Relaxed surfaces of SbCu4Sn3 (P-6m2)

Miller indices refer to the conventional cell with roughly a = 4.1 Å, c = 10.2 Å. A slab's termination, or an adsorbate's site, needn't be the most stable one. Unless it was free, the lattice is the bulk crystal's, which may come from another functional.

A (11-24) slab (28 Cu, 7 Sb and 21 Sn atoms), relaxed in r2SCAN+rVV10:
56
Lattice="7.1704 0 0 0 12.9672 0 0 0 25.4337" pbc="T T F"
Sn 2.449 1.222 7.695
Sb 2.524 7.804 7.844
Sn 1.187 10.603 7.811
Sn 1.295 4.058 7.877
Cu 3.341 11.826 8.743
Cu 7.105 2.013 8.832
Cu 3.399 5.338 8.796
Cu 7.137 8.491 8.864
Sn 4.587 3.002 9.237
Sn 4.598 9.547 9.32
Sn 5.677 12.785 9.337
Sb 5.734 6.32 9.382
Cu 1.057 12.788 9.44
Cu 1.126 6.32 9.456
Cu 3.385 0.813 10.318
Cu 7.044 4.097 10.259
Cu 7.052 10.569 10.263
Cu 3.429 7.3 10.401
Sn 1.115 1.907 11.201
Sb 2.386 4.937 11.241
Sn 2.369 11.401 11.196
Sn 1.103 8.422 11.294
Cu 3.65 2.74 11.817
Cu 7.047 6.045 11.815
Cu 7.072 12.52 11.798
Cu 3.622 9.245 11.863
Sn 4.738 0.423 12.635
Sb 5.906 3.716 12.717
Sn 5.932 10.199 12.717
Sn 4.738 7.008 12.799
Cu 7.047 1.386 13.618
Cu 3.65 4.691 13.616
Cu 7.072 7.878 13.636
Cu 3.622 11.153 13.57
Sn 1.103 11.977 14.139
Sb 2.386 2.494 14.193
Sn 1.115 5.524 14.233
Sn 2.369 8.998 14.238
Cu 3.429 0.131 15.033
Cu 3.385 6.618 15.115
Cu 7.044 3.335 15.175
Cu 7.052 9.83 15.171
Cu 1.126 1.111 15.978
Cu 1.057 7.61 15.994
Sb 5.734 1.111 16.051
Sn 5.677 7.613 16.097
Sn 4.598 10.852 16.114
Sn 4.587 4.429 16.196
Cu 3.399 2.093 16.638
Cu 7.105 5.418 16.602
Cu 7.137 11.908 16.57
Cu 3.341 8.573 16.691
Sn 1.295 3.373 17.556
Sn 1.187 9.795 17.622
Sb 2.524 12.594 17.59
Sn 2.449 6.209 17.739

A (11-22) slab (48 Cu, 12 Sb and 36 Sn atoms), relaxed in r2SCAN+rVV10:
96
Lattice="10.8043 0 0 0 14.3407 0 0 0 25.7516" pbc="T T F"
Sn 5.433 1.214 7.32
Sb 0.194 11.801 7.27
Sn 7.815 13.4 7.835
Cu 1.035 14.165 7.82
Cu 6.449 3.523 7.85
Sn 2.424 9.754 7.898
Sn 2.199 2.183 8.143
Sn 7.701 5.807 8.262
Cu 8.883 10.944 8.551
Cu 3.462 14.292 8.557
Cu 3.33 7.254 8.745
Cu 8.734 3.447 8.804
Sb 9.738 8.331 8.82
Sb 9.886 1.136 8.893
Sn 4.492 4.834 8.943
Sn 4.371 11.841 8.892
Cu 5.724 7.103 9.507
Cu 0.272 3.437 9.624
Sn 6.901 9.4 9.588
Cu 0.345 10.608 9.625
Cu 5.734 14.13 9.556
Sn 1.431 5.776 9.868
Cu 1.394 8.352 9.943
Cu 6.924 11.925 9.887
Sn 1.635 12.981 10.001
Sn 6.769 2.21 10.063
Cu 2.638 3.52 10.452
Cu 8.057 14.214 10.532
Cu 8.021 7.174 10.582
Cu 2.635 10.581 10.596
Sn 3.798 1.183 10.892
Sb 9.212 4.822 10.95
Sn 3.941 8.302 11.055
Sb 9.368 11.902 11.053
Cu 10.419 0.032 11.314
Cu 5.022 10.769 11.287
Cu 4.931 3.587 11.403
Cu 10.364 7.179 11.387
Sn 6.051 5.913 11.883
Sn 0.78 2.341 11.989
Sn 6.033 13.164 12.043
Sn 0.658 9.558 12.149
Cu 7.329 10.731 12.23
Cu 1.877 7.098 12.288
Cu 7.272 3.539 12.405
Cu 1.913 14.3 12.381
Sb 8.425 1.15 12.876
Sn 3.023 4.759 12.876
Sb 8.425 8.393 12.876
Sn 3.023 11.867 12.876
Cu 9.578 3.539 13.347
Cu 4.132 14.3 13.371
Cu 4.169 7.098 13.463
Cu 9.521 10.731 13.521
Sn 5.388 9.558 13.603
Sn 0.013 13.164 13.709
Sn 5.266 2.341 13.763
Sn 10.799 5.913 13.869
Cu 1.114 3.587 14.349
Cu 6.431 0.032 14.438
Cu 6.486 7.179 14.365
Cu 1.024 10.769 14.465
Sn 2.105 8.302 14.696
Sb 7.482 11.902 14.699
Sb 7.638 4.822 14.802
Sn 2.248 1.183 14.859
Cu 8.829 7.174 15.17
Cu 3.411 10.581 15.155
Cu 8.793 14.214 15.219
Cu 3.407 3.52 15.3
Sn 10.081 2.21 15.688
Cu 4.652 8.352 15.808
Sn 4.41 12.981 15.75
Sn 4.615 5.776 15.884
Cu 9.925 11.925 15.864
Cu 5.773 3.437 16.127
Cu 5.701 10.608 16.127
Cu 0.321 7.103 16.244
Sn 9.949 9.4 16.164
Cu 0.311 14.13 16.195
Sn 1.554 4.834 16.808
Sb 6.964 1.136 16.859
Cu 8.116 3.447 16.948
Sb 7.112 8.331 16.932
Sn 1.675 11.841 16.86
Cu 2.716 7.254 17.006
Cu 7.967 10.944 17.2
Cu 2.583 14.292 17.194
Sn 9.149 5.807 17.49
Sn 3.847 2.183 17.609
Cu 10.401 3.523 17.901
Sn 3.622 9.754 17.853
Sn 9.035 13.4 17.916
Cu 5.011 14.165 17.932
Sn 0.613 1.214 18.432
Sb 5.852 11.801 18.482

A (10-10) slab (12 Cu, 3 Sb and 9 Sn atoms), relaxed in r2SCAN+rVV10 with the first 8 atoms held:
24
Lattice="4.1398 0 0 0 9.9797 0 0 0 23.8405" pbc="T T F"
Sn 2.07 2.54 10.725
Sn 2.07 7.44 10.725
Cu 0 1.249 11.92
Cu 0 3.749 11.92
Cu 0 6.231 11.92
Cu 0 8.73 11.92
Sb 2.07 0 13.115
Sn 2.07 4.99 13.115
Sn 0 2.507 7.285
Sn 0 7.473 7.285
Cu 2.07 1.265 8.383
Cu 2.07 3.739 8.369
Cu 2.07 6.241 8.369
Cu 2.07 8.714 8.383
Sb 0 0 9.35
Sn 0 4.99 9.413
Sn 0 2.521 14.466
Sn 0 7.459 14.466
Cu 2.07 1.24 15.468
Cu 2.07 3.76 15.468
Cu 2.07 6.22 15.468
Cu 2.07 8.74 15.468
Sb 0 0 16.542
Sn 0 4.99 16.561

A (10-13) slab (40 Cu, 10 Sb and 30 Sn atoms), relaxed in r2SCAN+rVV10 with the first 30 atoms held:
80
Lattice="8.2796 0 0 2.0699 14.6723 0 0 0 26.4728" pbc="T T F"
Sn 2.07 14.562 11.301
Sn 6.21 14.562 11.301
Cu 2.07 1.61 11.398
Cu 6.21 1.61 11.398
Sn 4.14 3.308 11.472
Sn 8.28 3.308 11.472
Cu 2.07 11.966 12.017
Cu 6.21 11.966 12.017
Sb 2.07 5.912 12.521
Sb 6.21 5.912 12.521
Cu 4.14 7.638 12.624
Cu 8.28 7.638 12.624
Sn 2.07 9.391 12.757
Sn 6.21 9.391 12.757
Cu 2.07 3.31 13.23
Cu 6.21 3.31 13.23
Sn 4.14 11.934 13.74
Sn 8.28 11.934 13.74
Cu 2.07 13.654 13.837
Cu 6.21 13.654 13.837
Sn 2.07 0.68 13.91
Sn 6.21 0.68 13.91
Cu 4.14 9.338 14.456
Cu 8.28 9.338 14.456
Sb 4.14 3.284 14.959
Sb 8.28 3.284 14.959
Cu 2.07 5.01 15.062
Cu 6.21 5.01 15.062
Sn 4.14 6.763 15.195
Sn 8.28 6.763 15.195
Sb 6.213 11.024 7.645
Sn 2.071 14.201 7.61
Sb 2.068 11.029 7.656
Cu 4.164 12.599 7.847
Cu 8.257 12.602 7.844
Sn 6.21 14.349 7.889
Cu 2.068 8.512 8.514
Cu 6.216 8.526 8.502
Sn 2.291 2.561 8.67
Sn 5.986 2.551 8.667
Sn 2.03 5.913 8.907
Sn 6.248 5.932 8.916
Cu 8.273 4.141 9.015
Cu 4.146 4.302 9.034
Cu 8.28 1.612 9.347
Cu 4.104 14.609 9.501
Cu 8.315 14.607 9.503
Sb 4.146 8.489 10.061
Sb 8.28 8.474 10.07
Cu 2.073 10.264 10.229
Cu 6.212 10.271 10.229
Sn 4.142 11.984 10.334
Sn 8.282 11.986 10.331
Cu 4.136 5.947 10.825
Cu 8.281 5.91 10.807
Cu 4.14 0.698 15.671
Cu 8.283 0.661 15.656
Sn 2.069 9.346 16.223
Sn 6.204 9.336 16.221
Cu 4.141 11.046 16.222
Cu 8.273 11.04 16.219
Sn 2.071 12.769 16.395
Sn 6.206 12.786 16.379
Cu 2.108 6.673 16.943
Cu 6.174 6.668 16.947
Cu 4.138 4.955 17.093
Cu 8.278 2.302 17.436
Sb 2.1 0.667 17.506
Sb 6.182 0.661 17.504
Cu 4.143 2.448 17.455
Sn 1.814 4.093 17.852
Sn 6.463 4.095 17.854
Cu 4.146 12.789 17.974
Cu 8.271 12.791 17.97
Sn 8.281 6.883 18.567
Cu 2.034 8.597 18.664
Cu 6.251 8.599 18.665
Sn 4.142 7.051 18.823
Sn 4.146 10.287 18.848
Sn 8.28 10.3 18.843

A (21-31) slab (32 Cu, 8 Sb and 24 Sn atoms), relaxed in r2SCAN+rVV10 with the first 24 atoms held:
64
Lattice="10.8043 0 0 -3.9656 10.2098 0 0 0 24.7414" pbc="T T F"
Sb 6.839 8.531 10.497
Cu 2.669 1.876 10.554
Sn 5.286 5.41 10.603
Cu 4.962 2.767 10.888
Sn 4.609 0.112 11.168
Cu 7.271 3.663 11.224
Sn -0.827 7.233 11.286
Cu -1.225 4.56 11.56
Sb 9.218 1.902 11.84
Cu 1.083 5.456 11.896
Sn 3.7 8.991 11.945
Cu 3.376 6.347 12.23
Sn 3.023 3.692 12.511
Sn 1.553 0.603 12.629
Cu 5.685 7.244 12.567
Cu -2.811 8.14 12.903
Sb 7.632 5.482 13.182
Cu -0.503 9.037 13.239
Sn 6.079 2.361 13.288
Cu 1.79 9.927 13.573
Cu 8.064 0.614 13.909
Sn 1.437 7.272 13.854
Sn -0.033 4.183 13.972
Cu -0.432 1.511 14.246
Sn 1.751 9.672 7.138
Sn -0.017 6.555 7.402
Sb 10.272 1.134 7.687
Cu -0.38 3.883 7.758
Sn 4.521 8.503 7.858
Cu 1.896 4.874 8.002
Cu 4.134 5.807 8.304
Sn 3.797 3.079 8.4
Sn 2.331 0.239 8.456
Cu 6.372 6.79 8.634
Sb 8.345 5.145 8.839
Cu -2.01 7.723 8.929
Sn 6.562 1.779 9.005
Cu 0.264 8.586 9.138
Cu 8.977 2.689 9.385
Cu 2.589 9.378 9.632
Cu 8.846 0.122 9.834
Sn 2.178 6.792 9.779
Sn 0.829 3.611 10.025
Cu 0.361 0.948 10.247
Sb 5.857 9.058 14.496
Cu 1.874 2.347 14.64
Sn 4.542 5.782 14.648
Cu 4.163 3.225 14.915
Cu -2.485 9.943 15.071
Cu 6.534 4.114 15.223
Sn 3.904 0.612 15.298
Sn -1.445 7.566 15.378
Cu 8.79 5.028 15.619
Cu 6.282 1.587 15.854
Cu 0.388 5.853 15.892
Sn 2.956 9.269 16.017
Sb 8.709 2.453 16.077
Cu 2.62 6.692 16.158
Cu 4.922 7.593 16.456
Cu 7.202 8.46 16.636
Sn 2.195 4.093 16.676
Sn 0.597 1.369 16.944
Sb 6.751 5.916 17.218
Sn 5.051 3.399 17.485

A (11-22) slab (24 Cu, 6 Sb and 18 Sn atoms), relaxed in r2SCAN+rVV10:
48
Lattice="7.1704 0 0 0 10.8043 0 0 0 25.7173" pbc="T T F"
Sn 1.34 1.496 7.361
Cu 3.65 2.617 7.865
Sb 2.527 9.354 7.918
Sn 5.981 3.879 8.075
Cu 0.099 10.303 8.646
Cu 3.585 4.905 8.664
Sn 1.114 5.795 8.806
Sn 4.702 0.519 8.96
Cu 7.011 1.858 9.511
Cu 3.394 7.198 9.536
Sb 5.755 8.381 9.721
Cu 1.149 8.333 9.864
Sn 2.263 3.011 10.025
Cu 3.42 9.531 10.528
Cu 7.061 4.114 10.563
Sn 1.132 0.091 11.016
Sn 4.732 5.322 10.97
Cu 0.027 6.496 11.255
Cu 3.537 1.076 11.429
Sn 5.867 2.178 11.889
Sb 2.379 7.583 12.075
Cu 7.095 8.826 12.216
Cu 3.504 3.394 12.351
Sn 4.72 9.924 12.84
Sn 1.135 4.547 12.878
Cu 7.089 0.272 13.366
Cu 3.51 5.645 13.501
Sb 5.964 6.888 13.642
Sn 2.281 1.488 13.828
Cu 7.122 2.591 14.288
Cu 3.612 7.975 14.462
Sn 4.718 3.575 14.702
Sn 1.147 9.149 14.747
Cu 7.005 4.94 15.189
Cu 3.476 10.356 15.154
Sn 5.849 0.655 15.693
Cu 4.734 6.138 15.853
Sb 2.17 6.089 15.996
Cu 3.426 1.808 16.206
Cu 6.979 7.273 16.182
Sn 1.117 3.147 16.757
Sn 4.699 8.676 16.912
Cu 3.685 4.168 17.071
Cu 0 9.565 17.054
Sn 2.396 10.591 17.643
Sb 6.112 5.116 17.799
Cu 0.065 1.05 17.853
Sn 4.926 2.17 18.357

A (11-26) slab (32 Cu, 8 Sb and 24 Sn atoms), relaxed in r2SCAN+rVV10:
64
Lattice="7.1704 0 0 0 15.9323 0 0 0 25.291" pbc="T T F"
Sn 1.498 15.173 7.499
Sn 2.462 3.285 7.921
Cu 6.965 13.252 8.041
Sb 6.022 10.88 8.178
Cu 3.382 0.687 8.474
Cu 0.085 8.603 8.6
Sn 4.62 14.257 8.68
Sn 1.13 6.152 8.756
Cu 3.738 11.727 9.132
Cu 1.108 1.446 9.228
Sn 5.718 1.504 9.192
Cu 7.162 3.766 9.157
Sb 2.444 9.468 9.264
Cu 7.082 15.089 9.667
Sn 4.632 4.614 9.777
Cu 3.446 7.006 9.801
Sn 1.315 12.519 9.962
Cu 3.381 2.285 10.393
Sb 5.851 7.7 10.549
Cu 0.066 10.139 10.51
Sn 2.356 15.649 10.789
Cu 6.992 5.381 11.066
Cu 3.643 13.367 11.068
Sn 4.873 11.017 11.396
Sn 1.119 3.109 11.466
Cu 7.131 0.723 11.599
Cu 3.493 8.736 11.604
Sn 6.021 14.208 11.906
Sb 2.207 6.291 11.97
Cu 3.486 3.898 12.311
Cu 0.107 11.872 12.284
Sn 4.765 1.467 12.486
Sn 1.18 9.422 12.805
Cu 7.071 6.991 12.98
Cu 3.692 14.949 13.007
Sb 5.792 4.597 13.321
Sn 2.436 12.613 13.385
Cu 7.078 2.153 13.687
Cu 3.546 10.166 13.692
Sn 4.704 7.78 13.825
Sn 1.288 15.805 13.895
Cu 3.407 5.508 14.225
Cu 0.058 13.454 14.223
Sn 5.941 11.172 14.501
Sb 2.265 3.189 14.742
Cu 3.651 0.75 14.781
Cu 6.966 8.604 14.898
Sn 4.901 14.302 15.329
Cu 7.032 3.883 15.49
Sn 1.047 6.275 15.514
Cu 3.497 11.732 15.624
Sb 6.03 1.421 16.027
Cu 3.577 7.123 16.134
Sn 2.133 9.385 16.099
Cu 4.693 9.443 16.063
Cu 0.153 15.094 16.159
Sn 4.716 4.736 16.535
Sn 1.035 12.564 16.611
Cu 3.67 2.285 16.691
Cu 6.967 10.202 16.817
Sb 2.437 0.009 17.113
Cu 3.379 13.569 17.25
Sn 6.047 7.603 17.37
Sn 5.083 11.648 17.792
